Relaxed structures: Fm-3m Al(100) on I41/amd ZrSiO4(110)

14 cells of Al(100) on 4 of ZrSiO4(110), with [01-1] along [1-1-1]; the film is strained by +3.6% and −2.5% in the plane and −0.3% along its normal. The learned potential PET-MAD placed the film on the substrate, for up to three pairs of terminations. DFT then relaxed up to 6 Å on each side of the interface, with the rest of the substrate held and the rest of the film rigid, and the same atoms of each slab alone.

The interface (Al84O128Si32Zr32), relaxed in r2SCAN+rVV10:
276
Lattice="5.5484 0 0 1.835 20.1688 0 0 0 43.2" pbc="T T F"
O 4.196 1.093 6.601
O 4.6 3.938 6.587
O 1.88 6.136 6.601
O 2.284 8.98 6.587
O 5.113 11.178 6.601
O 5.517 14.023 6.587
O 2.798 16.22 6.601
O 3.202 19.065 6.587
Si 4.391 2.52 7.389
Si 2.075 7.562 7.389
Si 5.309 12.604 7.389
Si 2.993 17.646 7.389
Zr 2.771 -0.002 7.632
Zr 6.004 5.04 7.632
Zr 3.689 10.082 7.632
Zr 6.922 15.125 7.632
O 3.038 2.237 8.332
O 5.733 2.816 8.346
O 0.722 7.279 8.332
O 3.418 7.858 8.346
O 3.955 12.321 8.332
O 6.651 12.901 8.346
O 1.64 17.363 8.332
O 4.335 17.943 8.346
O 1.321 0.418 9.032
O 1.903 4.628 9.041
O 4.554 5.46 9.032
O 5.136 9.671 9.041
O 2.239 10.502 9.032
O 2.821 14.713 9.041
O 5.472 15.545 9.032
O 6.053 19.755 9.041
Si 5.547 0.001 9.889
Zr 1.616 2.522 9.861
Si 3.232 5.043 9.889
Zr 4.849 7.564 9.861
Si 6.464 10.085 9.889
Zr 2.534 12.606 9.861
Si 4.149 15.127 9.889
Zr 5.767 17.648 9.861
O 5.413 1.362 10.749
O 3.372 3.679 10.744
O 3.097 6.404 10.749
O 1.057 8.722 10.744
O 6.33 11.446 10.749
O 4.29 13.764 10.744
O 4.015 16.489 10.749
O 1.974 18.806 10.744
O 2.636 1.364 11.341
O 0.598 3.677 11.344
O 5.869 6.407 11.341
O 3.831 8.719 11.344
O 3.554 11.449 11.341
O 1.516 13.761 11.344
O 6.787 16.491 11.341
O 4.749 18.803 11.344
Si 2.774 0 12.209
Zr 4.391 2.521 12.209
Si 0.459 5.042 12.209
Zr 2.075 7.563 12.209
Si 3.692 10.084 12.209
Zr 5.308 12.606 12.209
Si 1.376 15.127 12.209
Zr 2.993 17.648 12.209
O 4.079 0.438 13.071
O 4.703 4.604 13.071
O 1.763 5.481 13.071
O 2.387 9.646 13.071
O 4.996 10.523 13.071
O 5.62 14.688 13.071
O 2.681 15.565 13.071
O 3.305 19.73 13.071
O 0.312 2.083 13.683
O 2.921 2.959 13.683
O 3.545 7.125 13.683
O 6.154 8.002 13.683
O 1.23 12.167 13.683
O 3.838 13.044 13.683
O 4.463 17.209 13.683
O 7.071 18.086 13.683
Zr 0 0 14.545
Si 1.616 2.521 14.545
Zr 3.233 5.042 14.545
Si 4.849 7.563 14.545
Zr 0.918 10.084 14.545
Si 2.534 12.606 14.545
Zr 4.151 15.127 14.545
Si 5.767 17.648 14.545
O 1.762 1.153 15.406
O 1.471 3.889 15.406
O 4.995 6.195 15.406
O 4.704 8.932 15.406
O 2.68 11.237 15.406
O 2.388 13.974 15.406
O 5.913 16.279 15.406
O 5.621 19.016 15.406
O 4.537 1.153 16.019
O 4.245 3.889 16.019
O 2.221 6.195 16.019
O 1.929 8.932 16.019
O 5.454 11.237 16.019
O 5.162 13.974 16.019
O 3.139 16.279 16.019
O 2.847 19.016 16.019
Zr 2.774 0 16.88
Si 4.391 2.521 16.88
Zr 0.459 5.042 16.88
Si 2.075 7.563 16.88
Zr 3.692 10.084 16.88
Si 5.308 12.606 16.88
Zr 1.376 15.127 16.88
Si 2.993 17.648 16.88
O 3.086 2.083 17.741
O 5.695 2.959 17.741
O 0.771 7.125 17.741
O 3.38 8.002 17.741
O 4.004 12.167 17.741
O 6.612 13.044 17.741
O 1.688 17.209 17.741
O 4.297 18.086 17.741
O 1.304 0.438 18.354
O 1.929 4.604 18.354
O 4.537 5.481 18.354
O 5.162 9.646 18.354
O 2.222 10.523 18.354
O 2.846 14.688 18.354
O 5.455 15.565 18.354
O 6.079 19.73 18.354
Si 0 0 19.215
Zr 1.616 2.521 19.215
Si 3.233 5.042 19.215
Zr 4.849 7.563 19.215
Si 0.918 10.084 19.215
Zr 2.534 12.606 19.215
Si 4.151 15.127 19.215
Zr 5.767 17.648 19.215
O 5.401 1.37 20.081
O 3.376 3.683 20.093
O 3.073 6.409 20.07
O 1.059 8.711 20.066
O 6.314 11.456 20.059
O 4.305 13.759 20.066
O 4.009 16.492 20.081
O 1.992 18.803 20.079
O 2.625 1.372 20.72
O 0.593 3.684 20.724
O 5.837 6.406 20.707
O 3.851 8.714 20.653
O 3.518 11.45 20.665
O 1.543 13.765 20.695
O 6.781 16.487 20.704
O 4.775 18.81 20.717
Zr 2.047 7.551 21.528
Si 3.683 10.077 21.507
Zr 5.316 12.608 21.52
Si 2.791 0.007 21.59
Zr 4.388 2.53 21.586
Si 5.997 5.05 21.591
Si 1.388 15.124 21.575
Zr 3.013 17.648 21.567
O 2.385 9.581 22.346
O 4.97 10.554 22.364
O 5.656 14.644 22.446
O 4.087 0.47 22.456
O 4.727 4.624 22.505
O 1.739 5.518 22.451
O 2.67 15.577 22.461
O 3.351 19.721 22.482
O 3.517 7.148 22.978
O 1.236 12.095 22.961
O 3.838 13.066 22.957
O 7.098 18.092 23
O 0.307 2.112 23.073
O 2.928 3.006 23.068
O 6.112 8.024 23.058
O 4.476 17.167 23.05
Zr 0.927 10.074 23.782
Si 2.569 12.507 23.788
Zr 0.019 0.006 23.919
Si 1.61 2.59 23.922
Zr 3.236 5.119 23.919
Si 4.737 7.727 23.873
Zr 4.151 15.069 23.889
Si 5.811 17.602 23.862
O 2.812 11.077 24.509
O 4.549 9.153 24.612
O 2.302 13.786 24.732
O 6.011 16.232 24.718
O 5.676 18.976 24.734
O 1.754 1.235 24.815
O 1.477 3.982 24.768
O 4.765 6.495 24.933
Al 3.92 10.384 25.863
Al 1.65 4.433 26.548
Al 4.654 13.047 26.477
Al 1.71 13.504 26.465
Al 6.575 16.151 26.484
Al 3.217 18.502 26.497
Al 6.123 18.983 26.523
Al 1.824 1.118 26.63
Al 4.58 1.444 26.643
Al 4.342 4.134 26.642
Al 1.712 7.27 26.562
Al 4.404 6.953 26.694
Al 1.194 10.134 26.664
Al 3.715 15.777 26.71
Al 2.828 11.643 28.284
Al 2.974 8.744 28.402
Al 0.362 2.823 28.508
Al 3.076 2.834 28.549
Al 5.824 5.699 28.547
Al 5.694 8.602 28.523
Al 5.136 17.337 28.482
Al 3.008 5.719 28.628
Al 5.559 11.585 28.586
Al 5.448 14.489 28.591
Al 2.249 20.09 28.605
Al 5.042 20.15 28.64
Al 2.671 14.438 28.727
Al 2.381 17.276 28.683
Al 1.568 7.24 30.539
Al 4.324 7.215 30.526
Al 1.455 10.1 30.509
Al 4.204 10.107 30.49
Al 1.784 1.429 30.555
Al 4.57 1.449 30.571
Al 1.679 4.316 30.565
Al 4.455 4.3 30.564
Al 1.283 12.938 30.561
Al 4.069 12.96 30.561
Al 6.69 15.841 30.603
Al 3.951 15.882 30.608
Al 3.762 18.714 30.604
Al 6.529 18.722 30.588
Al 0.5 -0.002 32.56
Al 3.275 -0.002 32.56
Al 0.366 2.879 32.56
Al 3.141 2.879 32.56
Al 3.006 5.761 32.56
Al 5.781 5.761 32.56
Al 2.872 8.642 32.56
Al 5.646 8.642 32.56
Al 2.738 11.523 32.56
Al 5.512 11.523 32.56
Al 2.604 14.405 32.56
Al 5.378 14.405 32.56
Al 2.47 17.286 32.56
Al 5.244 17.286 32.56
Al 1.818 1.44 34.564
Al 4.592 1.44 34.564
Al 1.684 4.321 34.564
Al 4.458 4.321 34.564
Al 1.55 7.203 34.564
Al 4.324 7.203 34.564
Al 1.415 10.084 34.564
Al 4.19 10.084 34.564
Al 1.281 12.965 34.564
Al 4.055 12.965 34.564
Al 3.921 15.847 34.564
Al 6.695 15.847 34.564
Al 3.787 18.728 34.564
Al 6.561 18.728 34.564
Al 0.363 2.878 36.589
Al 3.137 2.878 36.589
Al 3.003 5.759 36.589
Al 5.777 5.759 36.589
Al 2.869 8.64 36.589
Al 5.643 8.64 36.589
Al 2.735 11.522 36.589
Al 5.509 11.522 36.589
Al 2.6 14.403 36.589
Al 5.375 14.403 36.589
Al 2.466 17.284 36.589
Al 5.241 17.284 36.589
Al 2.332 20.165 36.589
Al 5.106 20.165 36.589

The strained slab of Fm-3m Al(100) alone (Al84), relaxed in r2SCAN+rVV10:
84
Lattice="5.5484 0 0 1.835 20.1688 0 0 0 24" pbc="T T F"
Al 1.797 1.491 6.975
Al 4.571 1.491 6.975
Al 1.663 4.372 6.975
Al 4.437 4.372 6.975
Al 1.528 7.254 6.975
Al 4.303 7.254 6.975
Al 1.394 10.135 6.975
Al 4.168 10.135 6.975
Al 1.26 13.016 6.975
Al 4.034 13.016 6.975
Al 3.9 15.898 6.975
Al 6.674 15.898 6.975
Al 3.766 18.779 6.975
Al 6.54 18.779 6.975
Al 0.477 0.05 8.981
Al 3.251 0.05 8.981
Al 0.343 2.932 8.981
Al 3.117 2.932 8.981
Al 2.983 5.813 8.981
Al 5.757 5.813 8.981
Al 2.849 8.694 8.981
Al 5.623 8.694 8.981
Al 2.715 11.576 8.981
Al 5.489 11.576 8.981
Al 2.581 14.457 8.981
Al 5.355 14.457 8.981
Al 2.446 17.338 8.981
Al 5.221 17.338 8.981
Al 1.798 1.491 10.995
Al 4.572 1.491 10.995
Al 1.664 4.372 10.995
Al 4.438 4.372 10.995
Al 1.53 7.253 10.995
Al 4.304 7.253 10.995
Al 1.396 10.134 10.995
Al 4.17 10.134 10.995
Al 1.262 13.016 10.995
Al 4.036 13.016 10.995
Al 3.901 15.897 10.995
Al 6.676 15.897 10.995
Al 3.767 18.778 10.995
Al 6.542 18.778 10.995
Al 0.479 0.05 13.006
Al 3.253 0.05 13.006
Al 0.345 2.931 13.006
Al 3.119 2.931 13.006
Al 2.985 5.812 13.006
Al 5.759 5.812 13.006
Al 2.851 8.694 13.006
Al 5.625 8.694 13.006
Al 2.717 11.575 13.006
Al 5.491 11.575 13.006
Al 2.582 14.456 13.006
Al 5.357 14.456 13.006
Al 2.448 17.337 13.006
Al 5.223 17.337 13.006
Al 1.796 1.492 15.011
Al 4.571 1.492 15.011
Al 1.662 4.373 15.011
Al 4.436 4.373 15.011
Al 1.528 7.254 15.011
Al 4.302 7.254 15.011
Al 1.394 10.136 15.011
Al 4.168 10.136 15.011
Al 1.26 13.017 15.011
Al 4.034 13.017 15.011
Al 3.9 15.898 15.011
Al 6.674 15.898 15.011
Al 3.766 18.779 15.011
Al 6.54 18.779 15.011
Al 0.476 0.048 17.036
Al 3.25 0.048 17.036
Al 0.342 2.93 17.036
Al 3.116 2.93 17.036
Al 2.981 5.811 17.036
Al 5.756 5.811 17.036
Al 2.847 8.692 17.036
Al 5.622 8.692 17.036
Al 2.713 11.573 17.036
Al 5.487 11.573 17.036
Al 2.579 14.455 17.036
Al 5.353 14.455 17.036
Al 2.445 17.336 17.036
Al 5.219 17.336 17.036
